Relaxed structures: P6422 TaSi2(10-10) on Fddd TiGe2(111)

3 cells of TaSi2(10-10) on 4 of TiGe2(111), with [1-210] along [1-10]; the film is strained by +4.3% and −0.8% in the plane and −0.3% along its normal. The learned potential PET-MAD placed the film on the substrate, for up to three pairs of terminations. DFT then relaxed up to 6 Å on each side of the interface, with the rest of the substrate held and the rest of the film rigid, and the same atoms of each slab alone.

The interface (48 Ge, 54 Si, 27 Ta and 24 Ti atoms), relaxed in r2SCAN+rVV10:
153
Lattice="4.9729 0 0 0.0858 19.5078 0 0 0 36" pbc="T T F"
Ge 1.297 2.634 6.511
Ge 2.562 7.51 6.511
Ge 3.826 12.387 6.511
Ge 0.118 17.264 6.511
Ge 2.732 0.472 7.152
Ge 3.997 5.349 7.152
Ge 0.288 10.226 7.152
Ge 1.553 15.103 7.152
Ti 3.845 2.826 7.575
Ti 0.136 7.703 7.575
Ti 1.401 12.58 7.575
Ti 2.666 17.457 7.575
Ti 1.393 4.829 8.463
Ti 2.658 9.706 8.463
Ti 3.923 14.583 8.463
Ti 0.214 19.46 8.463
Ge 1.385 2.207 8.959
Ge 2.65 7.083 8.959
Ge 3.914 11.96 8.959
Ge 0.206 16.837 8.959
Ge 3.841 4.207 9.764
Ge 0.133 9.084 9.764
Ge 1.398 13.961 9.764
Ge 2.663 18.838 9.764
Ge 3.865 1.59 10.113
Ge 0.157 6.467 10.113
Ge 1.422 11.344 10.113
Ge 2.687 16.221 10.113
Ge 1.351 3.561 11.127
Ge 2.616 8.438 11.127
Ge 3.881 13.315 11.127
Ge 0.172 18.192 11.127
Ti 1.341 0.946 11.41
Ti 2.606 5.823 11.41
Ti 3.871 10.7 11.41
Ti 0.162 15.577 11.41
Ti 3.813 2.9 12.379
Ti 0.111 7.791 12.389
Ti 1.331 12.649 12.38
Ti 2.647 17.527 12.395
Ge 3.77 0.339 12.701
Ge 0.073 5.192 12.688
Ge 2.578 14.923 12.711
Ge 1.314 10.09 12.813
Ge 1.272 2.225 13.691
Ge 2.595 7.098 13.672
Ge 3.704 11.964 13.707
Ge 0.138 16.788 13.728
Ge 2.542 4.469 13.968
Ge 1.313 19.144 14.01
Ge 3.8 9.407 14.055
Ge 0.085 14.133 14.115
Ge 0.059 6.502 14.94
Ge 2.592 16.207 14.94
Ge 3.766 1.596 15.097
Ti 3.805 18.564 15.057
Ti 1.383 8.737 15.227
Ti 0.051 3.919 15.297
Ti 2.498 13.567 15.31
Ge 1.209 11.266 15.419
Ti 2.484 5.804 16.13
Ti 1.165 1.038 16.258
Ti 0.094 15.475 16.28
Ti 3.572 10.718 16.438
Ge 2.677 3.255 16.51
Ge 4.28 8.231 16.67
Ge 2.023 18.001 16.735
Ge 4.838 12.893 16.898
Ge 4.668 5.439 17.53
Ge 2.511 14.854 17.518
Ge 4.643 18.629 17.499
Ge 2.03 7.816 17.595
Ta 0.893 10.057 18.218
Ta 1.09 3.472 18.43
Si 2.309 12.235 18.708
Ta 1.03 16.591 18.669
Si 4.926 1.287 18.858
Si 2.39 5.636 18.893
Si 4.74 14.459 18.941
Si 4.663 7.914 19.133
Si 2.381 18.679 19.135
Si 3.427 10.091 19.314
Si 3.553 3.386 19.484
Si 3.529 16.497 19.687
Ta 4.79 12.17 20.165
Ta 4.8 5.619 20.292
Ta 2.247 7.872 20.288
Ta 2.271 14.344 20.303
Ta 4.83 18.641 20.333
Ta 2.231 1.346 20.353
Si 1.002 10.03 21.037
Si 1.028 3.491 21.137
Si 1.06 16.481 21.255
Si 4.793 1.332 21.702
Si 2.209 5.671 21.705
Si 4.802 7.837 21.734
Si 2.206 12.161 21.663
Si 4.814 14.308 21.705
Si 2.23 18.668 21.774
Ta 3.511 3.501 22.372
Ta 3.492 10.013 22.36
Ta 3.54 16.493 22.452
Si 2.166 1.341 23.034
Si 4.824 5.66 23.019
Si 2.194 7.841 23.026
Si 4.835 12.162 22.986
Si 2.205 14.319 23.024
Si 4.87 18.669 23.046
Si 0.999 3.496 23.699
Si 1.016 10.004 23.667
Si 1.051 16.495 23.752
Ta 4.715 1.346 24.432
Ta 2.246 5.646 24.434
Ta 4.743 7.849 24.432
Ta 2.274 12.149 24.434
Ta 4.772 14.351 24.432
Ta 2.303 18.651 24.434
Si 3.48 3.496 25.19
Si 3.509 9.998 25.19
Si 3.538 16.501 25.19
Si 2.297 1.352 25.808
Si 4.664 5.638 25.81
Si 2.325 7.855 25.808
Si 4.693 12.141 25.81
Si 2.354 14.357 25.808
Si 4.722 18.644 25.81
Ta 0.991 3.494 26.465
Ta 1.02 9.996 26.465
Ta 1.049 16.499 26.465
Si 4.644 1.303 27.066
Si 2.312 5.687 27.061
Si 4.673 7.806 27.066
Si 2.34 12.19 27.061
Si 4.702 14.308 27.066
Si 2.369 18.693 27.061
Si 3.481 3.494 27.896
Si 3.509 9.996 27.896
Si 3.538 16.499 27.896
Ta 2.179 1.334 28.503
Ta 4.781 5.651 28.506
Ta 2.208 7.837 28.503
Ta 4.81 12.153 28.506
Ta 2.237 14.339 28.503
Ta 4.838 18.656 28.506
Si 0.994 3.492 29.25
Si 1.022 9.995 29.25
Si 1.051 16.497 29.25
Si 4.533 1.541 29.603
Si 2.425 5.445 29.599
Si 4.562 8.043 29.603
Si 2.454 11.948 29.599
Si 4.59 14.546 29.603
Si 2.483 18.45 29.599

The strained slab of P6422 TaSi2(10-10) alone (54 Si and 27 Ta atoms), relaxed in r2SCAN+rVV10:
81
Lattice="4.9729 0 0 0.0858 19.5078 0 0 0 24" pbc="T T F"
Ta 0.856 3.817 6.487
Ta 0.884 10.319 6.487
Ta 0.913 16.822 6.487
Si 4.753 1.585 6.756
Si 1.936 6.046 6.759
Si 4.782 8.088 6.756
Si 1.965 12.548 6.759
Si 4.81 14.591 6.756
Si 1.993 19.051 6.759
Si 3.342 3.817 7.407
Si 3.371 10.319 7.407
Si 3.4 16.822 7.407
Ta 2.094 1.678 8.2
Ta 4.591 5.955 8.199
Ta 2.122 8.181 8.2
Ta 4.62 12.458 8.199
Ta 2.151 14.683 8.2
Ta 4.649 18.96 8.199
Si 0.856 3.817 9.071
Si 0.884 10.319 9.071
Si 0.913 16.822 9.071
Si 4.645 1.666 9.557
Si 2.039 5.967 9.558
Si 4.674 8.168 9.557
Si 2.068 12.47 9.559
Si 4.702 14.671 9.557
Si 2.096 18.973 9.558
Ta 3.342 3.816 10.283
Ta 3.371 10.319 10.283
Ta 3.399 16.821 10.283
Si 2.008 1.639 10.887
Si 4.676 5.993 10.887
Si 2.037 8.142 10.887
Si 4.704 12.496 10.887
Si 2.066 14.644 10.887
Si 4.733 18.999 10.887
Si 0.856 3.817 11.606
Si 0.884 10.319 11.606
Si 0.913 16.822 11.606
Ta 4.577 1.666 12.317
Ta 2.107 5.966 12.318
Ta 4.605 8.169 12.317
Ta 2.136 12.469 12.318
Ta 4.634 14.672 12.317
Ta 2.165 18.972 12.318
Si 3.342 3.816 13.075
Si 3.371 10.319 13.075
Si 3.399 16.821 13.075
Si 2.159 1.673 13.693
Si 4.526 5.959 13.695
Si 2.187 8.175 13.693
Si 4.555 12.461 13.695
Si 2.216 14.678 13.693
Si 4.583 18.964 13.695
Ta 0.853 3.814 14.349
Ta 0.882 10.317 14.349
Ta 0.91 16.819 14.349
Si 2.173 6.008 14.946
Si 2.202 12.51 14.946
Si 2.231 19.013 14.946
Si 4.506 1.623 14.95
Si 4.535 8.126 14.95
Si 4.563 14.629 14.95
Si 3.342 3.814 15.78
Si 3.371 10.317 15.78
Si 3.4 16.819 15.78
Ta 2.041 1.655 16.387
Ta 4.643 5.971 16.39
Ta 2.07 8.157 16.387
Ta 4.671 12.474 16.39
Ta 2.098 14.66 16.387
Ta 4.7 18.976 16.39
Si 0.856 3.812 17.135
Si 0.884 10.315 17.135
Si 0.913 16.817 17.135
Si 4.395 1.861 17.487
Si 2.287 5.766 17.484
Si 4.423 8.364 17.487
Si 2.316 12.268 17.484
Si 4.452 14.866 17.487
Si 2.344 18.771 17.484

The interface (48 Ge, 54 Si, 27 Ta and 24 Ti atoms), relaxed in r2SCAN+rVV10:
153
Lattice="4.9729 0 0 0.0858 19.5078 0 0 0 38.4" pbc="T T F"
Ge 1.297 2.634 7.61
Ge 2.562 7.51 7.61
Ge 3.826 12.387 7.61
Ge 0.118 17.264 7.61
Ge 2.732 0.472 8.251
Ge 3.997 5.349 8.251
Ge 0.288 10.226 8.251
Ge 1.553 15.103 8.251
Ti 3.845 2.826 8.675
Ti 0.136 7.703 8.675
Ti 1.401 12.58 8.675
Ti 2.666 17.457 8.675
Ti 1.393 4.829 9.562
Ti 2.658 9.706 9.562
Ti 3.923 14.583 9.562
Ti 0.214 19.46 9.562
Ge 1.385 2.207 10.059
Ge 2.65 7.083 10.059
Ge 3.914 11.96 10.059
Ge 0.206 16.837 10.059
Ge 3.841 4.207 10.863
Ge 0.133 9.084 10.863
Ge 1.398 13.961 10.863
Ge 2.663 18.838 10.863
Ge 3.865 1.59 11.213
Ge 0.157 6.467 11.213
Ge 1.422 11.344 11.213
Ge 2.687 16.221 11.213
Ge 1.351 3.561 12.226
Ge 2.616 8.438 12.226
Ge 3.881 13.315 12.226
Ge 0.172 18.192 12.226
Ti 1.341 0.946 12.509
Ti 2.606 5.823 12.509
Ti 3.871 10.7 12.509
Ti 0.162 15.577 12.509
Ti 3.811 2.862 13.509
Ti 0.098 7.774 13.479
Ti 1.389 12.65 13.472
Ti 2.589 17.553 13.479
Ge 0.053 5.174 13.823
Ge 1.318 10.066 13.833
Ge 2.585 14.974 13.819
Ge 3.737 0.293 13.866
Ge 1.271 2.19 14.805
Ge 2.539 7.073 14.766
Ge 3.849 11.951 14.774
Ge 5.025 16.93 14.778
Ge 2.557 4.432 15.129
Ge 0.102 14.215 15.088
Ge 3.79 9.352 15.165
Ge 1.389 19.122 15.256
Ge 0.043 6.488 16.045
Ge 2.51 16.3 16.043
Ge 1.392 11.382 16.126
Ge 3.761 1.565 16.173
Ti 1.273 8.744 16.286
Ti 2.584 13.649 16.271
Ti 0.047 3.819 16.414
Ti 3.834 18.528 16.593
Ti 5.015 15.685 17.175
Ti 2.429 5.765 17.301
Ti 1.194 0.998 17.492
Ti 3.818 10.617 17.495
Ge 2.478 3.211 17.79
Ge 3.524 7.979 17.755
Ge 0.063 13.064 17.756
Ge 1.298 17.942 18.053
Ge 2.617 14.804 18.439
Ge 4.861 5.34 18.481
Ge 1.303 10.031 18.519
Si 3.639 17.087 18.881
Ge 3.83 0.318 19.018
Si 0.039 2.669 19.146
Si 2.771 11.429 19.733
Si 4.972 15.128 19.699
Si 2.761 4.671 19.752
Si 4.843 8.489 19.775
Si 1.405 6.555 19.949
Si 1.217 0.064 20.108
Si 1.229 13.13 20.302
Ta 2.544 2.248 20.708
Ta 2.491 8.79 20.906
Ta 0.057 10.907 20.908
Ta 0.11 4.44 21.024
Ta 2.538 15.282 20.966
Ta 0.141 17.436 20.971
Si 3.754 0.114 21.729
Si 3.744 6.61 21.69
Si 3.777 13.098 21.728
Si 4.933 2.24 22.263
Si 2.61 4.396 22.34
Si 2.679 17.469 22.257
Si 4.932 8.771 22.363
Si 2.595 10.931 22.35
Si 4.95 15.262 22.366
Ta 1.256 0.09 22.944
Ta 1.267 6.581 22.967
Ta 1.288 13.093 23.03
Si 2.571 2.245 23.593
Si 2.58 8.75 23.624
Si 4.946 10.935 23.643
Si 5.01 17.435 23.644
Si 4.929 4.431 23.67
Si 2.623 15.256 23.657
Si 3.739 0.086 24.297
Si 3.751 6.589 24.286
Si 3.779 13.095 24.303
Ta 4.981 2.237 25.034
Ta 2.506 4.439 25.032
Ta 5.01 8.739 25.034
Ta 2.534 10.942 25.032
Ta 5.038 15.242 25.034
Ta 2.563 17.445 25.032
Si 1.244 0.086 25.782
Si 1.272 6.589 25.782
Si 1.301 13.092 25.782
Si 2.421 2.259 26.429
Si 0.098 4.415 26.428
Si 2.449 8.761 26.429
Si 0.127 10.918 26.428
Si 2.478 15.264 26.429
Si 0.155 17.421 26.428
Ta 3.727 0.083 27.053
Ta 3.756 6.585 27.053
Ta 3.784 13.088 27.053
Si 0.042 2.251 27.766
Si 2.47 4.42 27.764
Si 0.07 8.754 27.766
Si 2.498 10.923 27.764
Si 0.099 15.257 27.766
Si 2.527 17.425 27.764
Si 1.246 0.086 28.288
Si 1.275 6.589 28.288
Si 1.304 13.091 28.288
Ta 2.475 2.209 29.13
Ta 0.041 4.464 29.127
Ta 2.504 8.712 29.13
Ta 0.07 10.966 29.127
Ta 2.532 15.214 29.13
Ta 0.098 17.469 29.127
Si 3.73 0.084 29.998
Si 3.758 6.587 29.998
Si 3.787 13.089 29.998
Si 0.119 2.318 30.545
Si 2.397 4.356 30.545
Si 0.147 8.82 30.545
Si 2.425 10.859 30.545
Si 0.176 15.323 30.545
Si 2.454 17.362 30.545
Ta 1.238 0.084 30.855
Ta 1.267 6.587 30.855
Ta 1.295 13.089 30.855

The strained slab of P6422 TaSi2(10-10) alone (54 Si and 27 Ta atoms), relaxed in r2SCAN+rVV10:
81
Lattice="4.9729 0 0 0.0858 19.5078 0 0 0 25.6" pbc="T T F"
Si 4.777 1.98 7.239
Si 2.634 4.609 7.239
Si 4.806 8.482 7.239
Si 2.663 11.112 7.239
Si 4.835 14.985 7.239
Si 2.691 17.615 7.239
Si 1.204 0.043 7.719
Si 1.233 6.545 7.719
Si 1.262 13.048 7.719
Ta 2.409 2.226 8.373
Ta 0.03 4.362 8.373
Ta 2.437 8.729 8.373
Ta 0.059 10.864 8.373
Ta 2.466 15.231 8.373
Ta 0.087 17.367 8.373
Si 3.692 0.043 9.068
Si 3.72 6.545 9.068
Si 3.749 13.048 9.068
Si 4.866 2.193 9.785
Si 2.545 4.395 9.784
Si 4.894 8.695 9.785
Si 2.574 10.898 9.784
Si 4.923 15.198 9.785
Si 2.602 17.4 9.784
Ta 1.205 0.042 10.472
Ta 1.234 6.545 10.472
Ta 1.262 13.047 10.472
Si 2.524 2.2 11.056
Si 4.887 4.388 11.056
Si 2.553 8.702 11.056
Si 4.916 10.89 11.056
Si 2.581 15.205 11.056
Si 4.945 17.393 11.056
Si 3.692 0.043 11.727
Si 3.72 6.545 11.727
Si 3.749 13.048 11.727
Ta 4.943 2.193 12.479
Ta 2.468 4.395 12.478
Ta 4.972 8.695 12.479
Ta 2.497 10.898 12.478
Ta 5 15.198 12.479
Ta 2.525 17.401 12.478
Si 1.206 0.043 13.228
Si 1.234 6.545 13.228
Si 1.263 13.048 13.228
Si 2.383 2.215 13.874
Si 0.06 4.372 13.873
Si 2.411 8.718 13.874
Si 0.089 10.874 13.873
Si 2.44 15.22 13.874
Si 0.118 17.377 13.873
Ta 3.689 0.039 14.498
Ta 3.718 6.542 14.498
Ta 3.747 13.044 14.498
Si 4.977 2.208 15.211
Si 2.432 4.377 15.209
Si 5.005 8.71 15.211
Si 2.461 10.879 15.209
Si 5.034 15.213 15.211
Si 2.489 17.382 15.209
Si 1.208 0.043 15.733
Si 1.237 6.545 15.733
Si 1.266 13.048 15.733
Ta 2.438 2.166 16.575
Ta 4.976 4.42 16.572
Ta 2.466 8.668 16.575
Ta 5.005 10.923 16.572
Ta 2.495 15.171 16.575
Ta 5.034 17.425 16.572
Si 3.692 0.04 17.443
Si 3.721 6.543 17.443
Si 3.749 13.046 17.443
Si 0.081 2.274 17.991
Si 2.359 4.313 17.99
Si 0.11 8.777 17.991
Si 2.387 10.815 17.99
Si 0.138 15.279 17.991
Si 2.416 17.318 17.99
Ta 1.2 0.04 18.3
Ta 1.229 6.543 18.3
Ta 1.258 13.045 18.3
